Relaxed structures from a DFT study of these cases:
- WF6 adsorbed on a full inhibitor layer of acetic acid (bound by AcOH + OH* → C2H3O2* + H2O; 3.4 per nm²) on amorphous SiO2 with 4.1 OH per nm²
- the reaction WF6 → WF5* + F* at a full inhibitor layer of acetic acid (bound by AcOH + OH* → C2H3O2* + H2O; 3.4 per nm²) on amorphous SiO2 with 4.1 OH per nm²
- the reaction [C2H3O2]* + WF6 → F* + [C2H3O2]WF5 at a full inhibitor layer of acetic acid (bound by AcOH + OH* → C2H3O2* + H2O; 3.4 per nm²) on amorphous SiO2 with 4.1 OH per nm²
- the reaction O-H* + WF6 → O-WF5* + HF at a full inhibitor layer of acetic acid (bound by AcOH + OH* → C2H3O2* + H2O; 3.4 per nm²) on amorphous SiO2 with 4.1 OH per nm²
- WF6 adsorbed on a full inhibitor layer of acetic acid (bound by AcOH + OH* → C2H3O2* + H2O; 3.4 per nm²), less one molecule per cell, on amorphous SiO2 with 4.1 OH per nm²
- the reaction [C2H3O2]* + WF6 → F* + [C2H3O2]WF5 at a full inhibitor layer of acetic acid (bound by AcOH + OH* → C2H3O2* + H2O; 3.4 per nm²), less one molecule per cell, on amorphous SiO2 with 4.1 OH per nm²
- the reaction O-H* + WF6 → O-WF5* + HF at a full inhibitor layer of acetic acid (bound by AcOH + OH* → C2H3O2* + H2O; 3.4 per nm²), less one molecule per cell, on amorphous SiO2 with 4.1 OH per nm²
- the reaction WF6 → WF5* + F* at a full inhibitor layer of acetic acid (bound by AcOH + OH* → C2H3O2* + H2O; 3.4 per nm²), less one molecule per cell, on amorphous SiO2 with 4.1 OH per nm²

They can include metastable forms and reference structures, such as a clean host or a free molecule. Learned potentials proposed many of the starting structures, and made any amorphous part.

A slab (C8H20O64Si29), relaxed in r2SCAN+rVV10 with the first 34 atoms held:
121
Lattice="12.0481 0 0 -0.1842 12.0409 0 0 0 27.5" pbc="T T F"
H 6.495 8.504 6
H 1.397 2.37 6.221
H 5.891 4.253 6.189
H 11.44 11.547 6.235
O 0.269 11.591 6.618
O 0.771 2.226 6.933
O 8.161 3.645 7.092
H 10.633 4.226 7.212
Si 6.606 3.958 7.436
Si 6.571 8.685 7.449
Si 0.771 0.764 7.654
O 7.192 10.182 7.743
H 2.94 4.14 7.884
Si 9.444 3.98 8.027
O 5.941 2.668 8.148
O 7.549 7.546 8.092
O 5.076 8.57 8.086
O 2.237 0.405 8.21
O 6.488 5.182 8.481
O 9.145 0.083 8.704
O 11.695 0.874 8.784
O 9.067 5.368 8.81
O 3.884 10.753 8.875
O 9.703 2.679 8.951
Si 7.654 6.183 8.968
Si 7.948 10.878 9
Si 3.326 0.06 9.347
Si 10.2 1.178 9.301
Si 4.285 9.267 9.312
O 8.806 9.659 9.647
O 2.968 8.441 9.835
O 6.863 11.426 10.101
O 5.329 9.28 10.562
O 2.308 11.819 10.685
Si 2.998 4.3 9.327
O 2.999 5.895 9.466
O 4.471 1.165 9.664
Si 5.35 2.525 9.657
O 4.366 3.749 9.984
O 1.788 3.584 10.137
O 7.313 6.466 10.515
Si 2.846 7.023 10.581
O 6.534 2.669 10.765
O 10.334 1.101 10.907
Si 9.209 9.493 11.214
O 1.411 6.777 11.301
O 10.696 10.021 11.484
O 11.738 3.275 11.57
O 4.136 7.036 11.581
Si 1.309 3.314 11.664
O 9.017 7.983 11.735
Si 7.109 11.494 11.711
O 9.043 3.185 11.769
Si 10.453 2.367 11.926
Si 4.982 8.395 11.922
Si 7.59 2.483 11.972
Si 7.685 7.085 11.951
Si 2.012 0.292 12.134
O 7.886 0.901 12.055
O 8.207 10.397 12.093
O 1.972 1.923 12.211
O 0.33 11.817 12.361
O 6.42 7.948 12.52
O 1.742 4.568 12.624
Si 1.219 6.106 12.779
Si 11.418 10.614 12.801
O 5.889 11.258 12.755
O 4.007 9.249 12.889
O 8.051 5.918 12.994
O 2.761 11.615 13.252
O 10.724 1.825 13.414
O 11.754 6.074 13.397
O 0.212 9.358 13.37
O 7.046 2.878 13.456
O 1.957 7.235 13.699
O 10.369 11.259 13.872
Si 3.361 10.279 13.96
Si 1.147 8.484 14.363
Si 5.891 11.385 14.391
Si 10.236 0.708 14.47
Si 8.541 5.738 14.514
O 8.665 1.031 14.73
O 9.106 4.241 14.697
O 6.1 0.89 14.806
Si 7.328 1.934 14.753
Si 11.301 6.499 14.909
O 9.716 6.801 14.902
O 2.269 9.516 14.892
O 7.16 10.496 14.962
O 4.535 10.742 14.958
O 7.182 6.118 15.389
O 0.102 7.796 15.414
H 9.458 3.989 15.567
O 1.638 5.041 15.563
H 9.556 9.814 15.79
O 11.01 0.807 15.884
O 11.498 5.252 15.99
O 7.211 2.765 16.175
C 0.664 4.671 16.173
C 7.638 10.601 16.233
H 8.393 8.615 16.292
H 10.573 1.407 16.507
C 8.739 9.63 16.491
H 0.509 2.618 16.574
C 7.089 5.951 16.724
H 4.984 5.704 16.764
H 5.513 7.36 16.954
O 7.199 11.4 17.022
O 9.274 2.73 17.061
C 0.635 3.543 17.147
C 8.069 2.715 17.214
C 5.74 6.332 17.24
O 8.012 5.533 17.384
H 9.09 9.723 17.514
H 1.591 3.485 17.662
H 11.854 3.628 17.843
H 5.705 6.223 18.319
C 7.381 2.62 18.527
H 6.508 3.27 18.545
H 7.032 1.589 18.631
H 8.067 2.865 19.332

A slab (C8H20O64Si29), relaxed in r2SCAN+rVV10 with the first 34 atoms held:
121
Lattice="12.0481 0 0 -0.1842 12.0409 0 0 0 27.5" pbc="T T F"
H 6.495 8.504 6
H 1.397 2.37 6.221
H 5.891 4.253 6.189
H 11.44 11.547 6.235
O 0.269 11.591 6.618
O 0.771 2.226 6.933
O 8.161 3.645 7.092
H 10.633 4.226 7.212
Si 6.606 3.958 7.436
Si 6.571 8.685 7.449
Si 0.771 0.764 7.654
O 7.192 10.182 7.743
H 2.94 4.14 7.884
Si 9.444 3.98 8.027
O 5.941 2.668 8.148
O 7.549 7.546 8.092
O 5.076 8.57 8.086
O 2.237 0.405 8.21
O 6.488 5.182 8.481
O 9.145 0.083 8.704
O 11.695 0.874 8.784
O 9.067 5.368 8.81
O 3.884 10.753 8.875
O 9.703 2.679 8.951
Si 7.654 6.183 8.968
Si 7.948 10.878 9
Si 3.326 0.06 9.347
Si 10.2 1.178 9.301
Si 4.285 9.267 9.312
O 8.806 9.659 9.647
O 2.968 8.441 9.835
O 6.863 11.426 10.101
O 5.329 9.28 10.562
O 2.308 11.819 10.685
Si 3.001 4.298 9.327
O 3.004 5.893 9.468
O 4.471 1.164 9.661
Si 5.352 2.522 9.656
O 4.369 3.748 9.987
O 1.79 3.574 10.127
O 7.314 6.46 10.522
Si 2.844 7.023 10.581
O 6.539 2.66 10.76
O 10.339 1.101 10.905
Si 9.201 9.483 11.218
O 1.41 6.779 11.297
O 10.686 10.01 11.492
O 11.741 3.28 11.567
O 4.134 7.04 11.584
Si 1.312 3.312 11.657
O 9.007 7.972 11.743
Si 7.106 11.49 11.712
O 9.047 3.18 11.756
Si 10.46 2.367 11.925
Si 4.971 8.406 11.921
Si 7.599 2.472 11.961
Si 7.669 7.084 11.963
Si 2.004 0.29 12.133
O 7.898 0.891 12.052
O 8.194 10.383 12.093
O 1.969 1.92 12.206
O 0.321 11.814 12.347
O 6.408 7.961 12.521
O 1.762 4.569 12.603
Si 1.226 6.102 12.775
Si 11.418 10.608 12.803
O 5.881 11.269 12.753
O 3.998 9.256 12.889
O 7.97 5.933 13.045
O 2.748 11.615 13.255
O 10.735 1.818 13.409
O 7.045 2.865 13.443
O 11.759 6.067 13.38
O 0.224 9.356 13.36
O 1.967 7.233 13.692
O 10.376 11.255 13.881
Si 3.353 10.285 13.966
H 5.615 4.798 14.071
H 5.157 6.479 14.278
Si 1.15 8.479 14.358
Si 5.891 11.381 14.393
Si 10.246 0.706 14.472
Si 8.555 5.698 14.53
O 9.205 4.221 14.566
O 8.677 1.038 14.73
Si 7.334 1.926 14.747
O 6.108 0.887 14.811
C 5.215 5.516 14.79
Si 11.303 6.488 14.892
O 9.72 6.787 14.878
O 2.267 9.512 14.895
O 7.153 10.48 14.947
O 4.529 10.752 14.957
H 4.221 5.219 15.118
H 9.507 3.877 15.425
O 0.1 7.787 15.397
O 1.625 5.002 15.468
O 7.434 5.933 15.691
H 9.453 9.579 15.718
O 11.024 0.822 15.884
O 11.513 5.252 15.986
C 6.12 5.647 15.97
O 7.214 2.814 16.128
C 0.679 4.666 16.139
C 7.644 10.572 16.221
H 8.225 8.543 16.416
H 10.605 1.436 16.502
C 8.679 9.534 16.486
H 0.593 2.629 16.636
O 9.281 2.909 16.993
O 7.257 11.41 16.994
O 5.783 5.566 17.117
C 8.074 2.902 17.161
C 0.697 3.583 17.161
H 9.107 9.68 17.474
H 1.665 3.581 17.66
H 11.927 3.679 17.871
H 6.756 3.921 18.435
C 7.389 3.03 18.469
H 6.734 2.168 18.612
H 8.117 3.101 19.273

A slab (C8H20O64Si29), relaxed in r2SCAN+rVV10 with the first 34 atoms held:
121
Lattice="12.0481 0 0 -0.1842 12.0409 0 0 0 27.5" pbc="T T F"
H 6.495 8.504 6
H 1.397 2.37 6.221
H 5.891 4.253 6.189
H 11.44 11.547 6.235
O 0.269 11.591 6.618
O 0.771 2.226 6.933
O 8.161 3.645 7.092
H 10.633 4.226 7.212
Si 6.606 3.958 7.436
Si 6.571 8.685 7.449
Si 0.771 0.764 7.654
O 7.192 10.182 7.743
H 2.94 4.14 7.884
Si 9.444 3.98 8.027
O 5.941 2.668 8.148
O 7.549 7.546 8.092
O 5.076 8.57 8.086
O 2.237 0.405 8.21
O 6.488 5.182 8.481
O 9.145 0.083 8.704
O 11.695 0.874 8.784
O 9.067 5.368 8.81
O 3.884 10.753 8.875
O 9.703 2.679 8.951
Si 7.654 6.183 8.968
Si 7.948 10.878 9
Si 3.326 0.06 9.347
Si 10.2 1.178 9.301
Si 4.285 9.267 9.312
O 8.806 9.659 9.647
O 2.968 8.441 9.835
O 6.863 11.426 10.101
O 5.329 9.28 10.562
O 2.308 11.819 10.685
Si 3.001 4.298 9.326
O 3.007 5.893 9.468
O 4.472 1.163 9.663
Si 5.351 2.522 9.655
O 4.368 3.747 9.988
O 1.789 3.578 10.128
O 7.316 6.459 10.523
Si 2.845 7.023 10.58
O 6.539 2.661 10.757
O 10.339 1.102 10.906
Si 9.201 9.485 11.218
O 1.41 6.777 11.295
O 10.685 10.016 11.494
O 11.741 3.281 11.568
O 4.133 7.04 11.585
Si 1.313 3.314 11.658
O 9.009 7.974 11.743
Si 7.106 11.491 11.711
O 9.047 3.182 11.758
Si 10.46 2.369 11.924
Si 4.971 8.406 11.92
Si 7.599 2.474 11.959
Si 7.671 7.085 11.963
Si 2.006 0.291 12.133
O 7.896 0.893 12.052
O 8.194 10.384 12.094
O 1.97 1.922 12.207
O 0.324 11.814 12.354
O 6.408 7.96 12.522
O 1.763 4.569 12.606
Si 1.227 6.103 12.774
Si 11.416 10.611 12.806
O 5.881 11.268 12.752
O 4 9.256 12.89
O 7.976 5.938 13.05
O 2.752 11.618 13.254
O 10.735 1.821 13.409
O 7.042 2.871 13.438
O 11.762 6.065 13.383
O 0.216 9.357 13.367
O 1.966 7.236 13.69
O 10.374 11.26 13.884
Si 3.355 10.286 13.965
H 5.605 4.803 14.085
H 5.184 6.493 14.286
Si 1.15 8.481 14.359
Si 5.889 11.385 14.391
Si 10.243 0.712 14.473
Si 8.558 5.701 14.535
O 9.198 4.22 14.576
O 8.674 1.047 14.728
Si 7.329 1.932 14.741
O 6.104 0.891 14.807
C 5.22 5.531 14.802
Si 11.309 6.487 14.896
O 9.727 6.785 14.886
O 2.266 9.516 14.893
O 7.152 10.488 14.951
O 4.53 10.753 14.957
H 4.222 5.255 15.129
H 9.497 3.879 15.439
O 0.107 7.785 15.402
O 1.635 5.002 15.478
O 7.44 5.944 15.697
H 9.432 9.553 15.705
O 11.016 0.831 15.887
O 11.521 5.252 15.99
C 6.13 5.646 15.98
O 7.206 2.815 16.125
C 0.688 4.67 16.149
C 7.649 10.584 16.221
H 8.202 8.553 16.45
H 10.585 1.433 16.509
C 8.673 9.537 16.489
H 0.529 2.64 16.657
O 9.268 2.918 16.997
O 7.276 11.431 16.992
O 5.8 5.541 17.127
C 8.061 2.886 17.162
C 0.701 3.589 17.174
H 9.122 9.697 17.464
H 1.685 3.541 17.634
H 11.965 3.724 17.914
C 7.373 2.962 18.472
H 6.724 3.841 18.465
H 6.735 2.084 18.585
H 8.098 3.021 19.277

A slab (C8F6H20O64Si29W), relaxed in r2SCAN+rVV10 with the first 34 atoms held:
128
Lattice="12.0481 0 0 -0.1842 12.0409 0 0 0 27.5" pbc="T T F"
H 6.495 8.504 6
H 1.397 2.37 6.221
H 5.891 4.253 6.189
H 11.44 11.547 6.235
O 0.269 11.591 6.618
O 0.771 2.226 6.933
O 8.161 3.645 7.092
H 10.633 4.226 7.212
Si 6.606 3.958 7.436
Si 6.571 8.685 7.449
Si 0.771 0.764 7.654
O 7.192 10.182 7.743
H 2.94 4.14 7.884
Si 9.444 3.98 8.027
O 5.941 2.668 8.148
O 7.549 7.546 8.092
O 5.076 8.57 8.086
O 2.237 0.405 8.21
O 6.488 5.182 8.481
O 9.145 0.083 8.704
O 11.695 0.874 8.784
O 9.067 5.368 8.81
O 3.884 10.753 8.875
O 9.703 2.679 8.951
Si 7.654 6.183 8.968
Si 7.948 10.878 9
Si 3.326 0.06 9.347
Si 10.2 1.178 9.301
Si 4.285 9.267 9.312
O 8.806 9.659 9.647
O 2.968 8.441 9.835
O 6.863 11.426 10.101
O 5.329 9.28 10.562
O 2.308 11.819 10.685
Si 3.003 4.302 9.328
O 2.99 5.895 9.478
O 4.469 1.167 9.662
Si 5.35 2.523 9.655
O 4.376 3.756 9.985
O 1.8 3.573 10.135
O 7.32 6.458 10.522
Si 2.841 7.027 10.592
O 6.536 2.648 10.765
O 10.342 1.109 10.906
Si 9.21 9.481 11.213
O 1.414 6.788 11.326
O 10.697 10.016 11.474
O 11.749 3.296 11.558
O 4.14 7.037 11.583
O 9.044 3.19 11.744
Si 1.323 3.319 11.666
O 9.017 7.972 11.74
Si 7.114 11.486 11.711
Si 10.463 2.393 11.901
Si 4.979 8.402 11.921
Si 7.601 2.472 11.962
Si 7.679 7.081 11.963
Si 2.018 0.293 12.137
O 7.904 0.889 12.073
O 8.21 10.387 12.089
O 1.972 1.924 12.212
O 0.331 11.824 12.373
O 6.419 7.96 12.519
O 1.765 4.572 12.618
O 5.892 11.247 12.748
Si 1.224 6.103 12.803
Si 11.424 10.607 12.789
O 4.011 9.243 12.899
O 7.984 5.927 13.041
O 2.787 11.61 13.226
O 10.732 1.847 13.393
O 7.069 2.875 13.448
O 11.763 6.057 13.419
O 0.225 9.361 13.352
O 1.963 7.23 13.727
O 10.342 11.262 13.841
Si 3.367 10.286 13.965
H 5.559 4.901 14.051
Si 10.232 0.718 14.406
H 5.117 6.564 14.392
Si 1.148 8.496 14.37
Si 5.905 11.366 14.388
Si 8.553 5.714 14.538
O 9.206 4.238 14.616
O 6.132 0.875 14.784
O 8.711 1.075 14.795
Si 7.336 1.935 14.751
C 5.184 5.567 14.832
Si 11.293 6.508 14.924
O 9.712 6.81 14.872
O 2.272 9.527 14.889
O 7.175 10.483 14.954
O 4.545 10.745 14.958
H 4.2 5.247 15.167
O 0.091 7.819 15.401
H 9.454 3.915 15.504
F 1.644 0.446 15.619
O 1.635 5.001 15.611
O 7.42 5.968 15.68
O 11.107 0.838 15.792
H 9.44 9.542 15.756
C 6.129 5.608 15.987
O 7.162 2.809 16.129
O 11.533 5.387 16.11
C 7.653 10.594 16.234
F -0.12 10.555 16.384
C 0.776 5.067 16.455
H 8.201 8.569 16.517
C 8.675 9.553 16.533
W 0.369 0.258 16.956
O 7.265 11.45 16.986
O 9.149 3.083 17.085
O 5.846 5.403 17.131
C 7.947 2.882 17.209
F 0.763 1.958 17.531
H 9.117 9.735 17.509
C 0.955 4.893 17.918
F 1.52 11.607 18.028
H 1.934 4.474 18.127
F 11.211 0.032 18.326
H 0.163 4.281 18.348
H 10.05 3.065 18.417
H 0.876 5.885 18.373
H 6.726 1.758 18.487
C 7.229 2.727 18.491
H 6.46 3.501 18.541
F 10.571 3.036 19.211
H 7.914 2.805 19.33

A slab (C8F5H19O64Si29W), relaxed in r2SCAN+rVV10 with the first 34 atoms held:
126
Lattice="12.0481 0 0 -0.1842 12.0409 0 0 0 27.5" pbc="T T F"
H 6.495 8.504 6
H 1.397 2.37 6.221
H 5.891 4.253 6.189
H 11.44 11.547 6.235
O 0.269 11.591 6.618
O 0.771 2.226 6.933
O 8.161 3.645 7.092
H 10.633 4.226 7.212
Si 6.606 3.958 7.436
Si 6.571 8.685 7.449
Si 0.771 0.764 7.654
O 7.192 10.182 7.743
H 2.94 4.14 7.884
Si 9.444 3.98 8.027
O 5.941 2.668 8.148
O 7.549 7.546 8.092
O 5.076 8.57 8.086
O 2.237 0.405 8.21
O 6.488 5.182 8.481
O 9.145 0.083 8.704
O 11.695 0.874 8.784
O 9.067 5.368 8.81
O 3.884 10.753 8.875
O 9.703 2.679 8.951
Si 7.654 6.183 8.968
Si 7.948 10.878 9
Si 3.326 0.06 9.347
Si 10.2 1.178 9.301
Si 4.285 9.267 9.312
O 8.806 9.659 9.647
O 2.968 8.441 9.835
O 6.863 11.426 10.101
O 5.329 9.28 10.562
O 2.308 11.819 10.685
Si 3.008 4.301 9.328
O 3.004 5.894 9.476
O 4.469 1.165 9.662
Si 5.354 2.52 9.658
O 4.379 3.752 9.988
O 1.802 3.577 10.135
O 7.307 6.463 10.517
Si 2.844 7.026 10.589
O 6.535 2.638 10.775
O 10.346 1.109 10.905
Si 9.202 9.473 11.213
O 1.415 6.781 11.314
O 10.692 10.001 11.469
O 11.748 3.297 11.559
O 4.136 7.042 11.589
O 9.045 3.187 11.746
Si 1.321 3.32 11.664
O 9.008 7.964 11.74
Si 7.114 11.486 11.712
Si 10.464 2.392 11.903
Si 4.974 8.408 11.923
Si 7.606 2.463 11.97
Si 7.665 7.079 11.961
Si 2.009 0.293 12.134
O 7.921 0.882 12.069
O 8.2 10.377 12.09
O 1.967 1.923 12.211
O 0.32 11.824 12.356
O 6.411 7.963 12.523
O 1.766 4.569 12.62
Si 1.225 6.101 12.792
Si 11.426 10.598 12.775
O 5.888 11.268 12.751
O 4.004 9.259 12.893
O 7.957 5.914 13.03
O 2.756 11.616 13.247
O 0.244 9.36 13.332
O 10.737 1.84 13.393
O 11.759 6.057 13.393
O 7.084 2.853 13.462
O 1.965 7.222 13.72
O 10.344 11.248 13.829
Si 3.36 10.291 13.968
H 5.587 4.777 14.099
H 5.143 6.459 14.316
Si 10.243 0.702 14.399
Si 1.151 8.49 14.36
Si 5.905 11.372 14.393
Si 8.551 5.704 14.517
O 9.234 4.247 14.586
O 6.152 0.872 14.818
O 8.728 1.051 14.807
Si 7.36 1.929 14.779
C 5.204 5.495 14.826
O 9.695 6.828 14.824
Si 11.273 6.517 14.887
O 2.274 9.517 14.893
O 7.165 10.461 14.936
O 4.537 10.759 14.957
H 4.216 5.2 15.171
O 0.082 7.813 15.378
H 9.462 3.897 15.477
O 1.586 4.993 15.623
O 7.432 5.948 15.677
H 9.413 9.486 15.738
O 11.145 0.799 15.775
F 1.694 0.392 15.984
C 6.136 5.615 15.988
O 7.225 2.816 16.144
O 11.478 5.391 16.078
C 7.624 10.529 16.227
F 11.85 10.451 16.24
C 0.684 4.987 16.424
H 8.162 8.495 16.454
C 8.639 9.476 16.506
W 0.213 0.068 17.045
O 9.268 3.133 17.015
O 7.224 11.36 17
O 5.835 5.489 17.14
C 8.084 2.946 17.189
H 9.069 9.629 17.492
F 0.5 1.662 17.921
C 0.781 4.614 17.861
H 1.682 4.038 18.042
H 11.939 4.076 18.178
F 1.147 11.24 18.236
F 10.665 11.759 18.182
H 0.827 5.545 18.433
C 7.397 2.873 18.5
H 6.638 3.658 18.53
H 6.885 1.912 18.577
H 8.113 2.996 19.307

A slab (C8H20O64Si29), relaxed in r2SCAN+rVV10 with the first 34 atoms held:
121
Lattice="12.0481 0 0 -0.1842 12.0409 0 0 0 27.5" pbc="T T F"
H 6.495 8.504 6
H 1.397 2.37 6.221
H 5.891 4.253 6.189
H 11.44 11.547 6.235
O 0.269 11.591 6.618
O 0.771 2.226 6.933
O 8.161 3.645 7.092
H 10.633 4.226 7.212
Si 6.606 3.958 7.436
Si 6.571 8.685 7.449
Si 0.771 0.764 7.654
O 7.192 10.182 7.743
H 2.94 4.14 7.884
Si 9.444 3.98 8.027
O 5.941 2.668 8.148
O 7.549 7.546 8.092
O 5.076 8.57 8.086
O 2.237 0.405 8.21
O 6.488 5.182 8.481
O 9.145 0.083 8.704
O 11.695 0.874 8.784
O 9.067 5.368 8.81
O 3.884 10.753 8.875
O 9.703 2.679 8.951
Si 7.654 6.183 8.968
Si 7.948 10.878 9
Si 3.326 0.06 9.347
Si 10.2 1.178 9.301
Si 4.285 9.267 9.312
O 8.806 9.659 9.647
O 2.968 8.441 9.835
O 6.863 11.426 10.101
O 5.329 9.28 10.562
O 2.308 11.819 10.685
Si 2.999 4.3 9.327
O 3.002 5.895 9.464
O 4.472 1.164 9.664
Si 5.351 2.524 9.657
O 4.366 3.748 9.985
O 1.788 3.586 10.137
O 7.311 6.467 10.515
Si 2.847 7.023 10.58
O 6.535 2.668 10.765
O 10.334 1.101 10.907
Si 9.207 9.493 11.215
O 1.412 6.775 11.298
O 10.693 10.022 11.488
O 11.739 3.274 11.571
O 4.136 7.036 11.581
Si 1.311 3.314 11.664
O 9.016 7.982 11.734
Si 7.108 11.495 11.711
O 9.044 3.185 11.769
Si 10.454 2.367 11.926
Si 7.683 7.085 11.95
Si 4.982 8.395 11.922
Si 7.591 2.483 11.972
Si 2.012 0.292 12.134
O 7.888 0.9 12.056
O 8.203 10.395 12.093
O 1.974 1.923 12.21
O 0.329 11.819 12.362
O 6.42 7.949 12.52
O 1.744 4.567 12.624
Si 1.22 6.105 12.777
Si 11.417 10.615 12.804
O 5.886 11.262 12.754
O 4.007 9.249 12.888
O 8.046 5.917 12.993
O 2.761 11.614 13.252
O 10.723 1.827 13.416
O 11.755 6.072 13.395
O 0.214 9.36 13.37
O 7.046 2.878 13.456
O 1.957 7.234 13.698
O 10.37 11.262 13.876
Si 3.362 10.279 13.96
Si 1.147 8.484 14.362
Si 5.89 11.387 14.39
Si 10.234 0.71 14.473
Si 8.537 5.745 14.512
O 8.663 1.034 14.735
O 9.093 4.246 14.705
O 6.1 0.891 14.807
Si 7.326 1.937 14.755
Si 11.301 6.5 14.906
O 9.717 6.805 14.892
O 2.27 9.514 14.892
O 7.163 10.499 14.957
O 4.536 10.741 14.958
O 7.189 6.157 15.391
O 0.103 7.795 15.412
H 9.452 4.002 15.574
O 1.634 5.045 15.586
O 11.006 0.813 15.889
H 9.606 9.949 15.923
O 11.489 5.254 15.988
H 8.478 8.64 16.142
O 7.205 2.768 16.175
C 0.656 4.68 16.191
C 7.615 10.588 16.238
H 10.562 1.41 16.509
C 8.733 9.636 16.499
H 0.45 2.637 16.622
C 7.12 6.034 16.732
H 4.997 6.01 16.797
H 5.709 7.594 17.014
O 7.15 11.367 17.032
O 9.266 2.737 17.066
C 8.06 2.736 17.216
C 0.617 3.564 17.178
C 5.824 6.54 17.273
O 8.026 5.564 17.379
H 8.975 9.625 17.557
H 1.581 3.483 17.673
H 11.854 3.684 17.891
H 5.792 6.415 18.351
C 7.369 2.675 18.53
H 6.494 3.319 18.529
H 7.027 1.645 18.663
H 8.054 2.944 19.327

A slab (C8F6H20O64Si29W), relaxed in r2SCAN+rVV10 with the first 34 atoms held:
128
Lattice="12.0481 0 0 -0.1842 12.0409 0 0 0 27.5" pbc="T T F"
H 6.495 8.504 6
H 1.397 2.37 6.221
H 5.891 4.253 6.189
H 11.44 11.547 6.235
O 0.269 11.591 6.618
O 0.771 2.226 6.933
O 8.161 3.645 7.092
H 10.633 4.226 7.212
Si 6.606 3.958 7.436
Si 6.571 8.685 7.449
Si 0.771 0.764 7.654
O 7.192 10.182 7.743
H 2.94 4.14 7.884
Si 9.444 3.98 8.027
O 5.941 2.668 8.148
O 7.549 7.546 8.092
O 5.076 8.57 8.086
O 2.237 0.405 8.21
O 6.488 5.182 8.481
O 9.145 0.083 8.704
O 11.695 0.874 8.784
O 9.067 5.368 8.81
O 3.884 10.753 8.875
O 9.703 2.679 8.951
Si 7.654 6.183 8.968
Si 7.948 10.878 9
Si 3.326 0.06 9.347
Si 10.2 1.178 9.301
Si 4.285 9.267 9.312
O 8.806 9.659 9.647
O 2.968 8.441 9.835
O 6.863 11.426 10.101
O 5.329 9.28 10.562
O 2.308 11.819 10.685
Si 2.941 4.307 9.347
Si 5.319 2.544 9.642
O 2.827 5.888 9.584
O 4.451 1.181 9.655
O 4.337 3.777 9.963
O 1.757 3.548 10.157
O 7.236 6.521 10.471
O 6.502 2.673 10.74
Si 2.817 7.064 10.664
O 10.343 1.121 10.911
Si 9.238 9.449 11.228
O 11.637 3.376 11.531
O 1.448 6.975 11.536
O 4.159 7.032 11.591
O 10.739 9.886 11.644
Si 1.207 3.358 11.674
O 8.983 7.93 11.738
Si 7.141 11.479 11.706
O 8.971 3.187 11.792
Si 10.404 2.408 11.915
Si 7.629 7.053 11.924
Si 5.002 8.397 11.907
O 7.882 0.9 12.032
Si 7.52 2.468 11.966
Si 2.033 0.296 12.148
O 8.26 10.4 12.075
O 1.756 1.908 12.212
O 6.425 7.964 12.542
O 1.632 4.639 12.623
O 0.531 11.509 12.58
O 7.827 5.737 12.835
O 4.006 9.294 12.787
O 5.96 11.205 12.776
Si 1.106 6.174 12.922
Si 11.385 10.514 13.006
O 3.064 11.881 13.128
O 11.567 6.059 13.323
O 10.741 1.89 13.4
O 6.864 2.826 13.411
Si 3.483 10.451 13.778
O 11.875 9.244 13.925
O 10.307 11.361 13.874
O 1.669 7.238 14.057
Si 8.146 5.454 14.381
Si 5.981 11.337 14.415
Si 10.203 0.805 14.471
O 2.2 9.859 14.489
O 8.762 3.977 14.635
O 8.634 1.131 14.693
Si 1.163 8.667 14.653
O 6.107 0.835 14.824
Si 7.256 1.965 14.751
Si 10.892 6.1 14.787
O 9.338 6.473 14.782
O 4.61 10.666 14.909
O 7.254 10.47 14.99
O 6.742 5.803 15.167
H 9.196 3.814 15.497
O 1.326 4.845 15.451
O 11.154 4.75 15.702
F 11.474 7.275 15.661
H 9.603 9.636 15.722
O 10.957 0.92 15.893
C 0.382 4.413 16.064
O 7.028 2.719 16.21
C 7.785 10.6 16.244
O 1.189 8.635 16.317
H 8.41 8.58 16.449
H 10.479 1.471 16.53
H 4.546 5.489 16.533
C 6.647 5.791 16.523
C 8.842 9.582 16.503
H 5.041 7.164 16.636
H 0.55 2.475 16.862
C 5.281 6.158 16.985
O 7.415 11.453 17.009
O 9.104 2.786 17.06
C 7.9 2.733 17.236
C 0.45 3.498 17.233
O 7.597 5.517 17.215
H 9.287 9.742 17.48
H 11.6 3.564 17.842
H 1.338 3.742 17.811
F 0.954 6.609 18
H 5.221 6.123 18.068
F 3.099 8.101 18.07
W 1.276 8.436 18.126
F 11.511 8.741 18.323
F 1.61 10.228 18.412
C 7.241 2.651 18.563
H 6.332 3.248 18.575
H 6.959 1.605 18.715
H 7.927 2.964 19.344
F 1.365 8.183 19.965
